Relaxed point defects in Ca3Ga2O6 (I4/mmm)

Each is one defect in a periodic cell, named by the atoms that it adds and removes. Nearby atoms may have rearranged, and its site needn't be the most stable one. Unless it was free, the lattice is the bulk crystal's, which may come from another functional.

Ni in place of one Ga atom (Ca27Ga17NiO54, charge -1, atomic moments summing to 1.9 μB), loosely relaxed in r2SCAN:
99
Lattice="11.2979 0 0 0 11.2979 0 5.6489 5.6489 9.4787" pbc="T T T"
Ca 3.764 3.764 0.043
Ca 3.75 11.3 0.035
Ca 11.287 11.263 0.033
Ca 11.29 3.766 0.083
O 7.512 1.881 1.33
O 9.396 7.522 1.297
O 7.547 9.398 1.318
O 7.52 5.658 1.386
O 1.907 7.53 1.351
O 5.632 7.55 1.351
O 5.657 11.265 1.503
O 3.79 1.889 1.559
O 3.778 5.635 1.646
O 11.286 5.668 1.609
O 11.278 9.381 1.56
O 1.859 11.291 1.604
O 9.413 11.293 1.576
O 1.864 3.769 1.694
O 9.398 3.772 1.677
O 5.677 3.776 1.797
O 3.761 9.422 1.751
Ga 5.688 1.858 1.929
O 11.275 1.89 1.901
Ga 5.683 5.701 1.918
Ga 9.37 5.707 1.884
Ga 5.692 9.389 1.865
Ga 9.373 9.371 1.85
Ga 9.342 1.862 2.004
Ga 1.889 5.702 1.965
Ga 1.872 9.371 1.959
Ga 1.894 1.864 2.062
Ca 3.781 3.723 3.416
Ca 11.246 3.888 3.396
Ca 11.246 11.136 3.419
Ca 3.842 11.326 3.448
Ca 7.558 3.802 3.465
Ca 3.849 7.531 3.474
Ca 11.264 7.547 3.495
Ca 7.53 7.564 3.532
Ca 7.504 11.247 3.5
O 9.314 5.806 3.741
O 5.783 5.922 3.748
O 5.85 9.339 3.716
O 9.341 9.319 3.718
O 13.117 5.811 3.82
O 13.006 9.276 3.805
O 5.695 13.002 3.791
O 9.045 13.129 3.83
O 13.468 13.161 3.896
O 11.033 3.798 5.61
O 4.018 4.027 5.607
O 3.847 10.942 5.643
O 7.449 3.958 5.678
O 3.989 7.532 5.707
O 11.073 7.578 5.702
O 7.537 11.049 5.713
O 11.202 11.249 5.653
O 7.498 7.562 5.781
Ca 5.699 5.708 5.975
Ca 9.357 5.704 5.997
Ca 13.284 5.694 6.05
Ca 5.696 9.372 5.959
Ca 9.419 9.421 6.019
Ca 13.113 9.467 6.047
Ca 9.473 13.055 6.043
Ca 5.708 13.247 6.027
Ca 13.045 13.037 6.1
Ga 15.11 15.091 7.437
Ga 11.254 7.526 7.548
Ga 15.105 11.228 7.476
Ga 7.533 15.095 7.53
Ga 11.239 15.091 7.457
Ga 7.509 7.534 7.649
Ga 15.119 7.543 7.565
Ga 7.516 11.237 7.561
Ni 11.257 11.239 7.622
O 15.076 13.174 7.583
O 13.192 15.062 7.635
O 13.199 7.526 7.667
O 7.531 13.18 7.671
O 13.235 11.273 7.801
O 11.276 13.228 7.798
O 11.307 5.646 7.932
O 7.494 5.649 7.992
O 15.059 5.648 7.986
O 9.378 7.499 8.012
O 5.648 11.304 8.011
O 9.341 11.271 8.029
O 5.652 15.031 8.017
O 11.293 9.331 8.102
O 7.492 9.385 8.095
O 15.089 9.38 8.088
O 9.376 15.091 8.058
O 5.647 7.512 8.154
Ca 13.148 13.158 9.324
Ca 13.179 5.642 9.407
Ca 13.179 9.435 9.443
Ca 5.659 13.175 9.433
Ca 9.433 13.154 9.407

Ni in place of one Ga atom (Ca27Ga17NiO54, charge +1), relaxed in r2SCAN:
99
Lattice="11.2979 0 0 0 11.2979 0 5.6489 5.6489 9.4787" pbc="T T T"
Ca 7.527 3.765 0.015
Ca 7.525 7.536 0.032
Ca 3.768 11.3 0.027
Ca 3.768 3.773 0.081
Ca 3.764 7.525 0.095
O 11.284 1.871 1.387
O 11.294 5.65 1.426
O 11.288 9.417 1.398
O 1.887 11.303 1.422
O 5.641 11.295 1.438
O 9.42 11.294 1.368
O 7.543 1.876 1.467
O 7.54 5.652 1.496
O 7.544 9.417 1.48
O 1.876 3.746 1.591
O 5.645 3.759 1.575
O 9.415 3.754 1.595
O 5.64 7.542 1.591
O 3.75 5.648 1.66
O 1.874 7.544 1.693
O 9.416 7.539 1.665
O 3.764 1.877 1.784
O 3.755 9.421 1.778
Ga 1.824 1.861 1.93
Ga 9.421 1.851 1.859
Ga 9.421 5.639 1.937
Ga 9.422 9.45 1.882
Ga 5.681 1.855 1.963
Ga 1.834 5.637 1.976
Ga 5.677 5.642 1.979
Ga 1.824 9.448 1.952
Ga 5.677 9.448 1.967
Ca 3.729 3.781 3.424
Ca 3.78 7.508 3.414
Ca 3.647 11.306 3.438
Ca 7.576 3.694 3.458
Ca 11.259 3.737 3.466
Ca 7.547 7.586 3.455
Ca 11.248 7.567 3.451
Ca 7.567 11.302 3.491
Ca 11.246 11.31 3.466
O 9.474 9.56 3.745
O 9.46 13.073 3.727
O 9.498 5.606 3.783
O 13.098 5.568 3.831
O 5.677 5.665 3.837
O 5.866 9.447 3.81
O 12.958 9.622 3.793
O 12.962 13.045 3.78
O 5.887 13.137 3.802
O 3.717 3.494 5.645
O 3.662 7.775 5.632
O 11.212 3.62 5.698
O 7.707 3.719 5.71
O 7.745 7.552 5.694
O 11.232 7.64 5.686
O 3.766 11.31 5.664
O 7.723 11.317 5.721
O 11.192 11.321 5.873
Ca 9.396 5.645 5.988
Ca 13.126 9.438 6.019
Ca 5.604 9.451 6.016
Ca 9.424 9.454 5.999
Ca 9.427 13.148 5.99
Ca 5.622 13.159 6.001
Ca 13.12 13.167 6.016
Ca 5.746 5.632 6.079
Ca 13.112 5.657 6.053
Ga 11.266 7.547 7.531
Ga 7.59 7.566 7.541
Ga 15.034 7.576 7.468
Ga 15.062 11.308 7.515
Ga 11.262 15.043 7.538
Ga 15.043 15.007 7.484
Ga 7.562 11.302 7.556
Ga 7.588 15.025 7.561
O 15.051 5.643 7.673
Ni 11.272 11.305 7.668
O 11.284 5.645 7.765
O 5.65 7.551 7.76
O 5.668 11.299 7.786
O 13.105 11.307 7.793
O 5.658 15.044 7.792
O 7.557 5.654 7.853
O 13.149 7.547 7.921
O 11.297 9.487 7.906
O 13.152 15.041 7.907
O 7.564 9.432 7.993
O 15.034 9.46 8.01
O 9.476 11.293 8.037
O 11.288 13.118 7.952
O 7.567 13.159 8.044
O 9.453 7.559 8.128
O 15.041 13.139 8.063
O 9.443 15.04 8.132
Ca 5.649 5.646 9.392
Ca 13.166 5.646 9.433
Ca 5.646 9.42 9.458
Ca 5.648 13.173 9.475

Ni in place of one Ga atom (Ca27Ga17NiO54, charge -3), loosely relaxed in r2SCAN:
99
Lattice="11.2979 0 0 0 11.2979 0 5.6489 5.6489 9.4787" pbc="T T T"
Ca 3.754 0.032 0.022
Ca 3.615 3.768 0.013
Ca 11.281 11.21 0.036
Ca 11.286 3.797 0.099
O 9.359 7.531 1.247
O 1.968 7.554 1.26
O 7.52 9.401 1.301
O 7.53 1.923 1.382
O 7.489 5.634 1.417
O 5.603 7.543 1.36
O 3.785 1.91 1.529
O 3.803 5.587 1.52
O 5.681 11.311 1.49
O 11.28 9.348 1.604
O 1.825 11.295 1.61
O 9.42 11.284 1.582
O 1.824 3.77 1.691
O 9.448 3.797 1.722
O 11.29 5.728 1.667
O 3.778 9.497 1.709
Ga 5.682 9.411 1.825
Ga 9.35 9.358 1.831
Ga 1.919 5.729 1.885
Ga 5.661 5.667 1.941
Ga 9.354 5.74 1.88
Ga 1.9 9.364 1.902
Ga 5.686 1.89 1.972
Ga 9.352 1.862 2.039
O 11.273 1.884 2.041
Ga 1.904 1.861 2.08
O 5.681 3.77 2.218
Ca 11.285 3.928 3.394
Ca 3.872 7.573 3.445
Ca 11.264 11.12 3.393
Ca 3.7 3.77 3.455
Ca 7.623 3.78 3.5
Ca 7.465 7.573 3.496
Ca 11.263 7.573 3.511
Ca 3.87 11.324 3.451
Ca 7.465 11.265 3.499
O 9.3 5.884 3.743
O 9.347 9.277 3.706
O 5.811 9.36 3.692
O 13.236 5.814 3.767
O 5.685 6.086 3.752
O 13.069 9.244 3.763
O 5.703 12.828 3.829
O 9.017 13.128 3.876
O 13.52 13.171 3.918
O 4.136 3.945 5.602
O 11.117 4.086 5.604
O 11.268 11.358 5.585
O 7.439 4.116 5.666
O 3.961 7.621 5.708
O 11.223 7.567 5.738
O 3.864 10.969 5.652
O 7.491 10.975 5.698
O 7.405 7.576 5.758
Ca 5.672 5.702 5.938
Ca 9.36 5.739 6.011
Ca 13.092 5.742 6.04
Ca 9.262 9.341 5.983
Ca 5.675 9.399 5.954
Ca 13.317 9.36 5.977
Ca 5.645 13.22 6.033
Ca 9.576 12.894 6.095
Ca 12.965 12.908 6.134
Ni 11.279 10.651 7.409
Ga 15.086 15.082 7.423
Ga 15.087 11.234 7.506
O 7.625 13.181 7.538
Ga 7.537 15.101 7.5
Ga 11.239 15.158 7.464
Ga 7.446 7.519 7.636
Ga 15.14 7.524 7.578
Ga 11.271 7.619 7.622
Ga 7.505 11.238 7.56
O 14.968 13.175 7.616
O 13.182 15.168 7.62
O 13.229 7.558 7.681
O 11.276 13.324 7.747
O 9.343 7.567 7.817
O 9.392 11.126 7.831
O 13.205 11.148 7.764
O 15.098 5.637 7.946
O 7.483 5.658 8.031
O 11.29 5.728 8.007
O 15.173 9.381 8.048
O 5.637 11.387 7.989
O 5.66 14.975 8.02
O 9.376 15.147 8.026
O 7.392 9.371 8.062
O 5.629 7.489 8.27
O 11.301 9.169 8.685
Ca 9.503 13.08 9.295
Ca 13.075 13.116 9.286
Ca 13.189 5.674 9.414
Ca 13.322 9.445 9.466
Ca 5.645 13.174 9.452

Ni in place of one Ga atom (Ca27Ga17NiO54, charge -2, atomic moments summing to 1.2 μB), relaxed in r2SCAN:
99
Lattice="11.2979 0 0 0 11.2979 0 5.6489 5.6489 9.4787" pbc="T T T"
Ca 3.794 3.784 0.023
Ca 3.737 11.299 0.042
Ca 11.283 11.267 0.02
Ca 11.285 3.743 0.08
O 7.524 1.885 1.317
O 9.414 7.534 1.273
O 7.545 9.403 1.335
O 1.914 7.54 1.36
O 5.615 7.589 1.41
O 7.561 5.674 1.463
O 5.666 11.276 1.488
O 3.786 1.885 1.562
O 11.293 5.667 1.574
O 11.282 9.385 1.551
O 1.844 11.298 1.607
O 9.416 11.294 1.58
O 1.865 3.767 1.688
O 9.406 3.779 1.702
O 3.746 5.635 1.679
O 5.678 3.753 1.759
Ga 5.674 5.691 1.791
O 3.758 9.457 1.792
Ga 5.694 1.85 1.92
O 11.274 1.899 1.876
Ga 9.401 5.717 1.886
Ga 5.693 9.417 1.887
Ga 9.376 9.371 1.857
Ga 9.338 1.87 2.007
Ga 1.872 5.701 1.963
Ga 1.868 9.375 1.971
Ga 1.897 1.873 2.059
Ca 3.8 3.742 3.397
Ca 7.541 3.848 3.44
Ca 11.257 3.884 3.415
Ca 3.882 7.511 3.443
Ca 11.245 11.155 3.402
Ca 7.516 7.539 3.497
Ca 11.258 7.558 3.514
Ca 7.524 11.243 3.506
Ca 3.824 11.334 3.467
O 9.368 5.813 3.747
O 5.778 5.862 3.675
O 9.349 9.327 3.728
O 5.869 9.359 3.735
O 13.061 5.805 3.816
O 12.971 9.286 3.817
O 5.689 13.001 3.787
O 9.058 13.122 3.839
O 13.453 13.157 3.9
O 11.046 3.805 5.627
O 3.992 4.086 5.589
O 3.838 10.904 5.646
O 11.222 11.255 5.621
O 7.43 3.966 5.668
O 4.042 7.492 5.683
O 11.043 7.57 5.701
O 7.514 11.073 5.713
O 7.477 7.521 5.752
Ca 5.702 5.705 5.927
Ca 9.358 5.721 5.991
Ca 13.298 5.669 6.032
Ca 5.694 9.352 5.957
Ca 5.735 13.245 6.02
Ca 9.496 9.489 6.058
Ca 13.002 9.541 6.083
Ca 9.542 12.965 6.068
Ca 12.974 12.976 6.12
Ga 15.106 15.084 7.414
Ga 11.26 7.5 7.541
Ga 15.114 7.54 7.536
Ga 15.111 11.219 7.476
O 15.099 13.17 7.497
Ga 7.535 15.094 7.518
Ga 11.237 15.095 7.474
Ga 7.511 7.531 7.619
O 13.198 7.496 7.605
Ga 7.494 11.233 7.565
O 7.523 13.179 7.673
O 13.196 15.061 7.66
O 13.265 11.291 7.845
O 11.268 13.251 7.827
O 7.495 5.646 7.996
O 11.301 5.637 7.957
O 15.063 5.646 7.987
O 9.377 7.489 8.01
O 5.637 11.292 8.031
O 9.312 11.268 7.997
Ni 11.276 11.262 7.956
O 5.646 15.034 8.003
O 5.651 7.51 8.133
O 11.305 9.295 8.053
O 7.487 9.379 8.077
O 15.078 9.363 8.096
O 9.369 15.091 8.067
Ca 13.122 13.146 9.349
Ca 13.192 5.637 9.405
Ca 9.449 13.126 9.406
Ca 5.671 13.185 9.423
Ca 13.152 9.472 9.45

Ni in place of one Ga atom (Ca27Ga17NiO54, atomic moments summing to 0.9 μB), loosely relaxed in r2SCAN:
99
Lattice="11.2979 0 0 0 11.2979 0 5.6489 5.6489 9.4787" pbc="T T T"
Ca 3.766 11.28 0.023
Ca 11.292 11.302 0.029
Ca 3.783 3.78 0.051
Ca 11.288 3.757 0.063
O 7.505 1.877 1.4
O 7.529 5.65 1.417
O 1.864 7.523 1.423
O 5.654 7.539 1.395
O 9.419 7.52 1.414
O 7.544 9.403 1.395
O 11.283 9.415 1.548
O 5.648 11.266 1.534
O 3.783 1.872 1.555
O 9.389 3.755 1.65
O 11.284 5.626 1.599
O 3.773 5.669 1.612
O 1.874 11.288 1.579
O 9.411 11.298 1.553
O 11.29 1.888 1.715
O 1.898 3.765 1.654
O 5.647 3.777 1.676
O 3.759 9.391 1.663
Ga 5.669 1.858 1.936
Ga 5.679 5.689 1.928
Ga 9.38 5.674 1.917
Ga 1.865 9.386 1.943
Ga 5.684 9.386 1.897
Ga 9.39 9.391 1.881
Ga 1.897 1.866 2.003
Ga 9.362 1.861 1.968
Ga 1.88 5.676 1.961
Ca 3.763 3.723 3.432
Ca 11.267 3.817 3.399
Ca 11.263 11.198 3.439
Ca 3.797 11.309 3.437
Ca 7.543 3.757 3.468
Ca 3.797 7.525 3.468
Ca 7.534 7.548 3.51
Ca 11.28 7.55 3.473
Ca 7.528 11.265 3.485
O 5.794 9.341 3.75
O 9.376 9.374 3.746
O 9.336 5.733 3.775
O 5.753 5.837 3.77
O 13.14 5.761 3.817
O 13.047 9.33 3.797
O 5.69 13.086 3.801
O 9.185 13.121 3.815
O 13.356 13.144 3.853
O 11.145 3.734 5.628
O 3.928 3.948 5.647
O 7.466 3.851 5.7
O 3.871 7.548 5.708
O 11.143 7.571 5.69
O 3.818 11.05 5.655
O 7.537 11.132 5.709
O 11.241 11.278 5.692
O 7.536 7.576 5.753
Ca 5.67 5.678 5.992
Ca 9.378 5.681 6.001
Ca 13.241 5.684 6.045
Ca 5.677 9.383 5.971
Ca 9.449 9.447 6.015
Ca 13.111 9.472 6.043
Ca 5.693 13.209 6.042
Ca 9.473 13.078 6.05
Ca 13.052 13.063 6.081
Ga 11.26 7.528 7.531
Ga 15.088 11.239 7.493
Ga 7.529 15.072 7.55
Ga 11.255 15.071 7.474
Ga 15.085 15.082 7.486
Ga 7.535 7.552 7.608
Ga 15.079 7.554 7.565
Ga 7.522 11.247 7.554
Ni 11.277 11.279 7.672
O 15.046 13.153 7.739
O 13.152 7.543 7.791
O 13.149 11.282 7.795
O 7.537 13.149 7.803
O 11.29 13.148 7.82
O 13.165 15.044 7.765
O 11.285 5.636 7.911
O 9.437 11.288 7.946
O 7.533 5.654 7.962
O 15.047 5.659 7.968
O 5.652 7.545 8.034
O 9.418 7.541 8.025
O 11.287 9.44 7.958
O 5.641 11.28 7.974
O 5.645 15.04 7.999
O 9.405 15.039 8.011
O 7.545 9.419 8.085
O 15.033 9.41 8.072
Ca 13.168 5.642 9.439
Ca 5.642 13.165 9.45
Ca 13.181 13.167 9.394
Ca 13.154 9.419 9.474
Ca 9.412 13.165 9.468

One interstitial Cu atom (Ca27CuGa18O54, charge +1), relaxed in r2SCAN:
100
Lattice="11.2979 0 0 0 11.2979 0 5.6489 5.6489 9.4787" pbc="T T T"
Ca 0.018 7.53 0.015
Ca 7.516 7.531 0.02
Ca 7.552 11.303 0.029
Ca 11.282 11.303 0.029
Ca 7.538 3.749 0.069
Ca 11.299 3.751 0.067
O 3.765 5.597 1.217
O 3.771 1.845 1.326
O 3.767 9.458 1.268
O 9.418 7.522 1.358
O 1.96 7.525 1.47
O 5.574 7.521 1.467
O 9.415 11.235 1.54
O 1.858 11.294 1.498
O 5.68 11.294 1.504
O 1.899 3.728 1.589
O 5.642 3.734 1.582
O 7.539 1.885 1.673
O 11.295 1.885 1.673
O 7.493 5.661 1.74
O 11.345 5.656 1.693
O 7.499 9.351 1.731
O 11.328 9.356 1.732
O 9.413 3.803 1.794
Ga 1.979 5.615 1.846
Ga 1.932 1.845 1.919
Ga 5.604 1.847 1.916
Ga 5.552 5.617 1.853
Ga 1.955 9.436 1.854
Ga 5.575 9.434 1.853
Ga 9.418 1.852 2.03
Ga 9.419 5.725 2.021
Ga 9.414 9.348 1.984
Ca 7.432 3.746 3.395
Ca 11.388 3.773 3.398
Ca 7.003 7.503 3.394
Ca 11.814 7.488 3.39
Ca 3.77 3.731 3.5
Ca 3.763 7.549 3.5
Ca 3.76 11.273 3.521
Ca 7.542 11.273 3.453
Ca 11.296 11.271 3.453
O 5.423 5.705 3.721
O 13.389 5.697 3.718
O 5.431 9.35 3.716
O 13.397 9.35 3.715
O 13.365 13.146 3.772
O 5.473 13.152 3.771
O 9.473 5.821 3.907
O 9.406 9.511 3.895
O 9.416 12.967 3.871
Cu 9.412 7.667 4.226
O 7.377 3.793 5.644
O 11.472 3.76 5.645
O 7.238 7.541 5.63
O 11.613 7.566 5.631
O 3.764 3.863 5.718
O 7.28 11.237 5.68
O 11.546 11.237 5.685
O 3.768 7.573 5.755
O 3.771 11.141 5.758
Ca 5.566 5.646 6.001
Ca 13.263 5.65 6.002
Ca 5.582 9.414 5.984
Ca 13.253 9.413 5.98
Ca 5.623 13.151 6.016
Ca 13.209 13.152 6.013
Ca 9.411 5.534 6.146
Ca 9.423 13.194 6.072
Ca 9.418 9.564 6.188
Ga 7.474 7.535 7.474
Ga 11.364 7.535 7.471
Ga 7.461 11.29 7.525
Ga 11.376 11.288 7.532
Ga 7.468 15.062 7.503
Ga 11.37 15.063 7.504
O 9.419 7.529 7.598
Ga 15.067 7.547 7.619
Ga 15.063 11.262 7.62
Ga 15.066 15.068 7.576
O 9.416 11.348 7.68
O 9.421 15.033 7.715
O 15.066 13.167 7.761
O 7.555 5.646 7.887
O 11.285 5.647 7.878
O 15.065 5.664 7.925
O 7.569 9.414 7.949
O 7.502 13.18 7.853
O 11.333 13.177 7.86
O 11.264 9.414 7.952
O 5.655 7.537 8.066
O 13.181 7.537 8.071
O 15.067 9.397 8.086
O 5.632 11.281 8.098
O 13.201 11.278 8.115
O 5.631 15.071 8.069
O 13.206 15.07 8.075
Ca 9.417 5.663 9.383
Ca 9.416 9.347 9.417
Ca 9.417 13.186 9.361

One interstitial Cu atom (Ca27CuGa18O54, charge +3), relaxed in r2SCAN:
100
Lattice="11.2979 0 0 0 11.2979 0 5.6489 5.6489 9.4787" pbc="T T T"
Ca 3.75 3.732 0.009
Ca 7.56 3.761 0.001
Ca 3.727 7.544 0.021
Ca 7.413 7.54 -0.001
O 11.213 1.886 1.244
O 1.844 11.342 1.333
O 11.261 5.659 1.383
O 11.271 9.443 1.388
O 5.733 11.288 1.432
O 7.56 1.908 1.548
O 1.822 3.723 1.457
O 3.723 5.573 1.546
O 5.729 3.786 1.568
O 5.518 7.532 1.569
O 3.738 9.493 1.551
O 9.343 11.264 1.555
O 3.771 1.89 1.658
O 7.604 5.845 1.655
O 1.936 7.543 1.672
O 7.576 9.215 1.655
Ga 1.806 1.863 1.824
O 9.387 3.799 1.826
Ga 5.669 1.868 1.913
Ga 9.433 1.861 1.923
Ga 1.848 5.579 1.886
Ga 5.602 5.621 1.918
Ga 1.856 9.514 1.864
Ga 5.617 9.471 1.898
Ga 9.447 9.456 1.995
Ga 9.463 5.658 2.054
O 9.776 7.571 2.363
Ca 3.688 3.727 3.431
Ca 7.497 3.679 3.423
Ca 6.99 7.545 3.422
Ca 3.782 7.57 3.386
Ca 11.332 3.675 3.486
Ca 3.706 11.337 3.466
Ca 11.3 11.344 3.535
Ca 7.54 11.371 3.467
Ca 11.923 7.539 3.572
O 13.091 9.642 3.73
O 13.01 13.133 3.695
O 13.059 5.459 3.752
O 5.547 5.723 3.793
O 5.546 9.395 3.777
O 9.506 13.037 3.774
O 5.726 13.128 3.764
O 9.417 9.496 3.921
O 9.469 5.742 3.975
Cu 9.386 7.612 4.158
O 8.036 7.607 5.505
O 14.461 7.565 5.539
O 3.705 3.593 5.706
O 11.253 3.622 5.709
O 7.559 3.681 5.664
O 11.162 7.725 5.657
O 7.513 11.354 5.702
O 3.733 11.454 5.735
O 11.289 11.352 5.758
Ca 5.598 5.436 6.043
Ca 13.189 5.547 6.039
Ca 13.119 9.507 6.029
Ca 5.607 9.664 6.04
Ca 5.669 13.165 5.986
Ca 9.422 13.173 6.006
Ca 13.106 13.164 5.962
Ca 9.433 5.536 6.211
Ca 9.477 9.57 6.207
O 5.637 7.552 7.085
Ga 14.987 7.557 7.325
Ga 7.553 7.552 7.361
Ga 11.292 7.566 7.526
Ga 7.531 15.042 7.524
Ga 7.524 11.328 7.559
Ga 11.288 11.327 7.618
Ga 15.036 11.376 7.608
Ga 11.283 15.036 7.562
Ga 15.031 14.983 7.58
O 11.312 5.646 7.77
O 7.462 5.69 7.765
O 15.078 5.668 7.801
O 5.637 15.031 7.828
O 7.47 9.388 7.871
O 15.093 9.408 7.91
O 5.637 11.348 7.864
O 13.164 15.054 7.95
O 9.413 7.53 7.989
O 13.143 7.56 8.006
O 11.286 9.451 7.983
O 9.381 11.273 7.967
O 13.176 11.319 7.963
O 7.551 13.194 8.009
O 11.238 13.186 8.034
O 9.39 15.122 7.973
O 15.053 13.191 8.32
Ca 5.601 5.617 9.383
Ca 13.21 5.684 9.424
Ca 5.624 9.463 9.416
Ca 9.419 5.688 9.462
Ca 5.743 13.197 9.466

One interstitial Cu atom (Ca27CuGa18O54, charge -1), relaxed in r2SCAN:
100
Lattice="11.2979 0 0 0 11.2979 0 5.6489 5.6489 9.4787" pbc="T T T"
Ca 7.452 0.05 0.044
Ca 0.059 0.069 0.007
Ca 11.315 7.525 0.034
Ca 7.52 7.534 0.072
Ga 9.433 9.548 1
O 3.767 1.888 1.341
O 1.882 3.737 1.32
O 9.417 3.748 1.298
O 5.611 3.767 1.325
O 3.734 5.622 1.296
O 3.768 9.387 1.326
O 5.62 7.461 1.544
O 9.399 11.413 1.511
O 11.336 1.89 1.65
O 11.311 5.627 1.552
O 1.898 7.49 1.628
O 1.923 11.309 1.638
O 7.474 1.91 1.658
O 7.458 9.424 1.672
O 11.338 9.427 1.679
Ga 1.923 5.556 1.845
O 7.514 5.576 1.784
O 5.583 11.316 1.768
Ga 1.943 1.916 1.916
Ga 9.415 1.952 1.915
Ga 5.559 5.567 1.872
O 9.396 7.451 1.923
Ga 1.926 9.403 1.94
Ga 5.575 1.942 1.951
Ga 9.427 5.536 2.034
Ga 5.58 9.397 1.956
Cu 9.376 8.755 3.224
Ca 11.56 7.23 3.431
Ca 7.11 7.356 3.449
Ca 7.611 11.335 3.406
Ca 11.242 11.284 3.409
Ca 7.502 3.694 3.493
Ca 11.353 3.693 3.5
Ca 3.726 7.496 3.479
Ca 3.704 11.319 3.483
Ca 3.749 3.782 3.621
O 13.245 5.501 3.733
O 9.625 5.277 3.843
O 5.419 5.598 3.752
O 5.445 9.177 3.805
O 13.41 9.378 3.786
O 9.389 13.337 3.778
O 13.388 13.343 3.764
O 5.484 13.477 3.787
O 9.405 10.21 4.212
O 7.511 7.282 5.629
O 11.418 7.459 5.644
O 7.096 11.48 5.624
O 11.449 3.669 5.709
O 7.425 3.855 5.689
O 3.639 7.359 5.686
O 3.776 11.364 5.707
O 11.66 11.491 5.657
O 3.74 3.795 5.894
Ca 9.36 5.607 6.011
Ca 13.187 9.408 5.992
Ca 5.586 9.528 6.011
Ca 9.509 13.192 5.999
Ca 5.528 13.253 6.037
Ca 13.271 13.255 6.034
Ca 5.535 5.539 6.062
Ca 13.277 5.535 6.065
Ca 9.448 9.356 6.195
Ga 7.46 11.347 7.432
Ga 7.503 7.484 7.47
Ga 11.328 7.493 7.497
Ga 15.035 7.52 7.526
Ga 11.376 11.337 7.479
Ga 7.527 15.057 7.536
O 9.402 11.314 7.594
Ga 15.047 11.295 7.575
Ga 11.307 15.043 7.554
O 7.528 9.412 7.687
O 15.046 9.395 7.731
O 9.416 15.032 7.742
O 9.422 7.529 7.793
O 11.296 9.434 7.751
O 5.651 7.536 7.935
Ga 15.055 15.068 7.893
O 7.567 5.65 8.04
O 11.264 5.638 8
O 15.045 5.712 7.976
O 13.149 7.54 8.044
O 15.067 13.126 7.969
O 7.516 13.174 8.005
O 11.289 13.159 8.03
O 5.704 15.092 7.955
O 13.116 15.07 8.006
O 5.63 11.266 8.054
O 13.197 11.285 8.132
Ca 5.655 9.399 9.423
Ca 9.402 9.392 9.355
Ca 9.405 13.162 9.417
Ca 9.413 5.652 9.46
Ca 13.154 9.401 9.467

One interstitial Cu atom (Ca27CuGa18O54, atomic moments summing to 0.7 μB), loosely relaxed in r2SCAN:
100
Lattice="11.2979 0 0 0 11.2979 0 5.6489 5.6489 9.4787" pbc="T T T"
Ca 0.036 0.036 0.041
Ca 7.485 0.034 0.025
Ca 0.064 7.515 0.026
Ca 7.452 7.516 0.018
O 9.405 3.743 1.283
O 1.851 3.758 1.283
O 5.666 3.765 1.281
O 3.759 5.584 1.341
O 3.759 9.405 1.288
Ga 9.406 9.461 1.298
O 3.761 1.914 1.376
O 5.591 7.477 1.548
O 9.412 11.354 1.546
O 7.489 1.878 1.595
O 7.549 5.673 1.602
O 11.266 5.667 1.624
O 1.927 7.474 1.555
O 7.472 9.395 1.618
O 11.318 1.889 1.66
O 11.342 9.386 1.654
O 1.915 11.313 1.724
O 5.594 11.311 1.75
Ga 1.919 5.562 1.834
Ga 5.604 5.566 1.828
Ga 1.915 1.941 1.905
Ga 5.605 1.943 1.897
Ga 9.399 1.945 1.906
Ga 1.953 9.409 1.943
Ga 5.569 9.408 1.943
Ga 9.402 5.548 2.054
O 9.405 7.516 2.222
Ca 7.145 7.35 3.42
Ca 11.668 7.355 3.412
Ca 7.582 11.375 3.43
Ca 11.226 11.355 3.424
Ca 7.495 3.712 3.508
Ca 11.307 3.719 3.5
Ca 3.763 7.467 3.469
Cu 9.402 8.789 3.529
Ca 3.756 11.445 3.463
Ca 3.764 3.788 3.567
O 5.538 5.545 3.705
O 13.284 5.543 3.709
O 5.483 13.411 3.739
O 13.372 13.392 3.744
O 9.396 5.123 3.839
O 5.481 9.197 3.788
O 13.353 9.22 3.79
O 9.366 13.314 3.771
O 9.4 10.334 4.33
O 7.505 7.29 5.637
O 11.295 7.288 5.627
O 7.094 11.506 5.648
O 11.715 11.509 5.638
O 7.268 3.763 5.709
O 11.54 3.754 5.698
O 3.77 7.227 5.675
O 3.769 11.452 5.706
O 3.771 3.773 5.853
Ca 5.575 5.555 6.009
Ca 9.399 5.644 5.979
Ca 13.246 5.553 6.009
Ca 5.601 9.523 5.997
Ca 13.214 9.527 6.004
Ca 9.399 13.169 6
Ca 5.568 13.278 5.99
Ca 13.25 13.273 5.991
Ca 9.405 9.343 6.269
Ga 11.365 11.347 7.445
Ga 7.485 7.469 7.486
Ga 11.326 7.466 7.474
Ga 15.062 7.48 7.503
Ga 7.443 11.345 7.453
Ga 7.498 15.065 7.544
Ga 11.316 15.063 7.534
O 15.059 9.395 7.645
O 9.405 11.285 7.637
Ga 15.058 11.335 7.572
O 9.408 15.057 7.618
O 7.502 9.412 7.685
O 11.311 9.412 7.679
O 9.407 7.529 7.838
Ga 15.06 15.059 7.766
O 13.174 7.518 7.943
O 5.645 7.519 7.983
O 7.545 13.179 7.995
O 11.266 13.179 7.995
O 13.156 15.055 8.024
O 7.543 5.632 8.061
O 11.275 5.63 8.06
O 15.059 5.657 8.057
O 5.62 11.281 8.076
O 13.193 11.281 8.058
O 15.058 13.156 8.124
O 5.665 15.058 8.055
Ca 5.629 9.397 9.416
Ca 9.408 9.397 9.369
Ca 13.184 9.394 9.406
Ca 9.407 13.148 9.425
Ca 9.408 5.678 9.459
